Relaxed structures: Pmmn CuTe(001) on P63/mmc BN(0001)

6 cells of CuTe(001) on 14 of BN(0001), with [1-10] along [11-20]; the film is strained by +2.1% and −2.6% in the plane and +0.2% along its normal. The learned potential PET-MAD placed the film on the substrate, for up to three pairs of terminations. DFT then relaxed up to 6 Å on each side of the interface, with the rest of the substrate held and the rest of the film rigid, and the same atoms of each slab alone.

The interface (84 B, 24 Cu, 84 N and 24 Te atoms), relaxed in r2SCAN+rVV10:
216
Lattice="-5.0046 0 0 1.2511 -15.1693 0 0 0 44.8" pbc="T T F"
N -2.486 -14.447 6.967
N 0.016 -14.447 6.967
B -3.737 -13.725 6.967
B -1.234 -13.725 6.967
N -3.737 -12.28 6.967
N -1.235 -12.28 6.967
B -2.486 -11.557 6.967
B 0.017 -11.557 6.967
N -2.486 -10.113 6.967
N 0.016 -10.113 6.967
B -3.737 -9.39 6.967
B -1.235 -9.39 6.967
N -3.737 -7.946 6.967
N -1.235 -7.946 6.967
B -2.486 -7.223 6.967
B 0.017 -7.223 6.967
N -2.486 -5.779 6.967
N 0.016 -5.779 6.967
B -3.737 -5.056 6.967
B -1.234 -5.056 6.967
N -3.737 -3.611 6.967
N -1.235 -3.611 6.967
B -2.486 -2.889 6.967
B 0.017 -2.889 6.967
N -2.486 -1.444 6.967
N 0.016 -1.444 6.967
B -3.737 -0.722 6.967
B -1.234 -0.722 6.967
B -2.512 -14.456 10.29
B -0.01 -14.456 10.29
N -3.763 -13.734 10.29
N -1.261 -13.734 10.29
B -3.763 -12.289 10.29
B -1.261 -12.289 10.29
N -2.512 -11.567 10.29
N -0.01 -11.567 10.29
B -2.512 -10.122 10.29
B -0.01 -10.122 10.29
N -3.763 -9.4 10.29
N -1.261 -9.4 10.29
B -3.763 -7.955 10.29
B -1.261 -7.955 10.29
N -2.512 -7.233 10.29
N -0.01 -7.233 10.29
B -2.512 -5.788 10.29
B -0.01 -5.788 10.29
N -3.763 -5.066 10.29
N -1.261 -5.066 10.29
B -3.763 -3.621 10.29
B -1.261 -3.621 10.29
N -2.512 -2.898 10.29
N -0.01 -2.898 10.29
B -2.512 -1.454 10.29
B -0.01 -1.454 10.29
N -3.763 -0.732 10.29
N -1.261 -0.732 10.29
N -2.502 -14.447 13.659
N 0 -14.447 13.659
B -3.753 -13.725 13.659
B -1.251 -13.725 13.659
N -3.753 -12.28 13.659
N -1.251 -12.28 13.659
B -2.502 -11.558 13.659
B 0 -11.558 13.659
N -2.502 -10.113 13.659
N 0 -10.113 13.659
B -3.753 -9.39 13.659
B -1.251 -9.39 13.659
N -3.753 -7.946 13.659
N -1.251 -7.946 13.659
B -2.502 -7.224 13.659
B 0 -7.224 13.659
N -2.502 -5.779 13.659
N 0 -5.779 13.659
B -3.753 -5.056 13.659
B -1.251 -5.056 13.659
N -3.753 -3.612 13.659
N -1.251 -3.612 13.659
B -2.502 -2.889 13.659
B 0 -2.889 13.659
N -2.502 -1.445 13.659
N 0 -1.445 13.659
B -3.753 -0.722 13.659
B -1.251 -0.722 13.659
B -2.502 -14.447 16.894
B 0 -14.447 16.894
N -3.753 -13.725 16.894
N -1.251 -13.725 16.894
B -3.753 -12.28 16.894
B -1.251 -12.28 16.894
N -2.502 -11.558 16.894
N 0 -11.558 16.894
B -2.502 -10.113 16.894
B 0 -10.113 16.894
N -3.753 -9.39 16.894
N -1.251 -9.39 16.894
B -3.753 -7.946 16.894
B -1.251 -7.946 16.894
N -2.502 -7.224 16.894
N 0 -7.224 16.894
B -2.502 -5.779 16.894
B 0 -5.779 16.894
N -3.753 -5.056 16.894
N -1.251 -5.056 16.894
B -3.753 -3.612 16.894
B -1.251 -3.612 16.894
N -2.502 -2.889 16.894
N 0 -2.889 16.894
B -2.502 -1.445 16.894
B 0 -1.445 16.894
N -3.753 -0.722 16.894
N -1.251 -0.722 16.894
N -2.5 -14.444 20.226
N 0.003 -14.443 20.226
B -3.75 -13.721 20.226
B -1.249 -13.721 20.226
N -3.75 -12.276 20.226
N -1.248 -12.276 20.226
B -2.499 -11.554 20.224
B 0.003 -11.554 20.224
N -2.499 -10.109 20.222
N 0.003 -10.109 20.222
B -3.75 -9.386 20.22
B -1.248 -9.387 20.22
N -3.751 -7.942 20.217
N -1.249 -7.942 20.217
B -2.5 -7.219 20.215
B 0.003 -7.219 20.216
N -2.5 -5.774 20.214
N 0.002 -5.774 20.214
B -3.752 -5.053 20.214
B -1.249 -5.052 20.215
N -3.752 -3.608 20.215
N -1.249 -3.607 20.215
B -2.501 -2.886 20.217
B 0.002 -2.886 20.217
N -2.5 -1.441 20.221
N 0.002 -1.441 20.221
B -3.751 -0.719 20.222
B -1.249 -0.718 20.222
B -2.511 -14.454 23.544
B -0.009 -14.454 23.55
B -2.511 -10.12 23.546
B -0.009 -10.119 23.541
N -3.763 -9.398 23.537
N -1.26 -9.397 23.528
B -3.764 -7.953 23.516
B -1.262 -7.953 23.511
N -2.513 -7.231 23.498
N -0.011 -7.23 23.509
B -2.512 -5.786 23.494
B -0.01 -5.786 23.5
N -3.763 -5.063 23.509
N -1.261 -5.064 23.48
B -3.762 -3.618 23.504
B -1.26 -3.62 23.493
N -2.511 -2.897 23.486
N -0.01 -2.897 23.518
B -2.511 -1.453 23.513
B -0.009 -1.452 23.524
N -3.761 -0.73 23.52
N -1.26 -0.73 23.537
N -3.762 -13.732 23.555
N -1.26 -13.731 23.555
B -3.762 -12.287 23.563
B -1.26 -12.287 23.56
N -2.511 -11.565 23.568
N -0.008 -11.564 23.556
Te -0.014 -12.804 27.09
Te -1.892 -10.276 27.098
Te -3.766 -7.742 27.097
Te -0.626 -5.206 27.11
Te -2.519 -2.683 27.112
Te -4.4 -0.158 27.105
Cu -1.58 -14.063 28.739
Cu -3.454 -11.54 28.734
Cu -0.328 -9.009 28.734
Cu -2.202 -6.477 28.737
Cu -4.073 -3.951 28.755
Cu -0.951 -1.426 28.751
Cu 0.92 -14.061 29.308
Cu -0.95 -11.544 29.302
Cu -2.831 -9.006 29.301
Cu 0.301 -6.482 29.308
Cu -1.572 -3.956 29.315
Cu -3.454 -1.423 29.314
Te -2.516 -12.799 30.944
Te 0.612 -10.274 30.939
Te -1.265 -7.748 30.942
Te -1.891 -0.156 30.949
Te -3.139 -5.22 30.95
Te -0.013 -2.687 30.954
Te -0.013 -12.798 34.213
Te -1.89 -10.27 34.213
Te -3.767 -7.741 34.213
Te -0.639 -5.213 34.213
Te -2.516 -2.685 34.213
Te -4.392 -0.157 34.213
Cu -1.577 -14.055 35.846
Cu -3.454 -11.527 35.846
Cu -0.326 -8.999 35.846
Cu -2.203 -6.471 35.846
Cu -4.08 -3.942 35.846
Cu -0.952 -1.414 35.846
Cu 0.92 -14.066 36.414
Cu -0.957 -11.537 36.414
Cu -2.834 -9.009 36.414
Cu 0.294 -6.481 36.414
Cu -1.582 -3.953 36.414
Cu -3.459 -1.424 36.414
Te -2.52 -12.806 38.054
Te 0.608 -10.277 38.054
Te -1.269 -7.749 38.054
Te -3.146 -5.221 38.054
Te -0.018 -2.693 38.054
Te -1.895 -0.165 38.054

The strained slab of Pmmn CuTe(001) alone (24 Cu and 24 Te atoms), relaxed in r2SCAN+rVV10:
48
Lattice="-5.0046 0 0 1.2511 -15.1693 0 0 0 24" pbc="T T F"
Te -0.014 -12.791 6.57
Te -1.891 -10.263 6.57
Te -3.768 -7.734 6.57
Te -0.64 -5.206 6.57
Te -2.517 -2.678 6.57
Te -4.393 -0.15 6.57
Cu -1.578 -14.055 8.21
Cu -3.455 -11.527 8.21
Cu -0.327 -8.999 8.21
Cu -2.203 -6.471 8.21
Cu -4.08 -3.943 8.21
Cu -0.952 -1.414 8.21
Cu 0.924 -14.055 8.777
Cu -0.952 -11.527 8.777
Cu -2.829 -8.998 8.777
Cu 0.299 -6.47 8.777
Cu -1.578 -3.942 8.777
Cu -3.455 -1.414 8.777
Te -2.516 -12.79 10.406
Te 0.612 -10.262 10.406
Te -1.265 -7.734 10.406
Te -3.142 -5.206 10.406
Te -0.014 -2.678 10.406
Te -1.891 -0.149 10.406
Te -0.007 -12.796 13.531
Te -1.884 -10.268 13.531
Te -3.76 -7.74 13.531
Te -0.633 -5.212 13.531
Te -2.509 -2.684 13.531
Te -4.386 -0.155 13.531
Cu -1.571 -14.054 15.165
Cu -3.448 -11.526 15.165
Cu -0.32 -8.998 15.165
Cu -2.197 -6.469 15.165
Cu -4.073 -3.941 15.165
Cu -0.946 -1.413 15.165
Cu 0.926 -14.064 15.732
Cu -0.951 -11.536 15.732
Cu -2.827 -9.008 15.732
Cu 0.301 -6.48 15.732
Cu -1.576 -3.951 15.732
Cu -3.453 -1.423 15.732
Te -2.514 -12.804 17.373
Te 0.614 -10.276 17.373
Te -1.263 -7.748 17.373
Te -3.139 -5.22 17.373
Te -0.012 -2.692 17.373
Te -1.888 -0.163 17.373
